Relaxed crystal structures

PbW4O12 (Im-3m), relaxed in r2SCAN:
{"group": "Im-3m", "cell": {"a": 7.698}, "sites": [["Pb", "2a", 0, 0, 0], ["W", "8c", 0.25, 0.25, 0.25], ["O", "24h", 0, 0.2478, 0.2478]]}

PbRe4O12 (Im-3m), relaxed in r2SCAN:
{"group": "Im-3m", "cell": {"a": 7.616}, "sites": [["Pb", "2a", 0, 0, 0], ["Re", "8c", 0.25, 0.25, 0.25], ["O", "24h", 0, 0.2485, 0.2485]]}

PbW2Re2O12 (Fmmm), relaxed in r2SCAN:
{"group": "Fmmm", "cell": {"a": 10.848, "b": 10.826, "c": 7.646}, "sites": [["Pb", "4a", 0, 0, 0], ["W", "8d", 0.25, 0, 0.25], ["Re", "8c", 0, 0.25, 0.25], ["O", "8g", 0.2483, 0, 0], ["O", "8h", 0, 0.2493, 0], ["O", "32p", 0.1239, 0.1242, 0.2476]]}

PbW2O6 (Fm-3m), relaxed in r2SCAN:
{"group": "Fm-3m", "cell": {"a": 7.797}, "sites": [["Pb", "4a", 0, 0, 0], ["W", "8c", 0.25, 0.25, 0.25], ["O", "24d", 0, 0.25, 0.25]]}

Pb2Pt2O7 (Fd-3m), relaxed in r2SCAN:
{"group": "Fd-3m", "origin": 2, "cell": {"a": 10.384}, "sites": [["Pb", "16d", 0.5, 0.5, 0.5], ["Pt", "16c", 0, 0, 0], ["O", "48f", 0.3292, 0.125, 0.125], ["O", "8b", 0.375, 0.375, 0.375]]}

PbPt6O8 (Pm-3), relaxed in r2SCAN:
{"group": "Pm-3", "cell": {"a": 5.743}, "sites": [["Pb", "1a", 0, 0, 0], ["Pt", "6f", 0.259, 0, 0.5], ["O", "8i", 0.2558, 0.2558, 0.2558]]}

NaPbPt6O8 (Pm-3), relaxed in PBEsol:
{"group": "Pm-3", "cell": {"a": 5.77}, "sites": [["Pb", "1a", 0, 0, 0], ["Na", "1b", 0.5, 0.5, 0.5], ["Pt", "6f", 0.2544, 0, 0.5], ["O", "8i", 0.2591, 0.2591, 0.2591]]}

PbPt4Rh3O8 (R-3m), relaxed in r2SCAN:
{"group": "R-3m", "cell": {"a": 6.206, "c": 18.399}, "sites": [["Pb", "3b", 0, 0, 0.5], ["Rh", "9d", 0.5, 0, 0.5], ["Pt", "3a", 0, 0, 0], ["Pt", "9e", 0.5, 0, 0], ["O", "6c", 0, 0, 0.1097], ["O", "18h", 0.5162, 0.4838, 0.1077]]}

NaPbPd6O8 (Pm-3), relaxed in r2SCAN:
{"group": "Pm-3", "cell": {"a": 5.778}, "sites": [["Pb", "1a", 0, 0, 0], ["Na", "1b", 0.5, 0.5, 0.5], ["Pd", "6f", 0.2562, 0, 0.5], ["O", "8i", 0.2543, 0.2543, 0.2543]]}
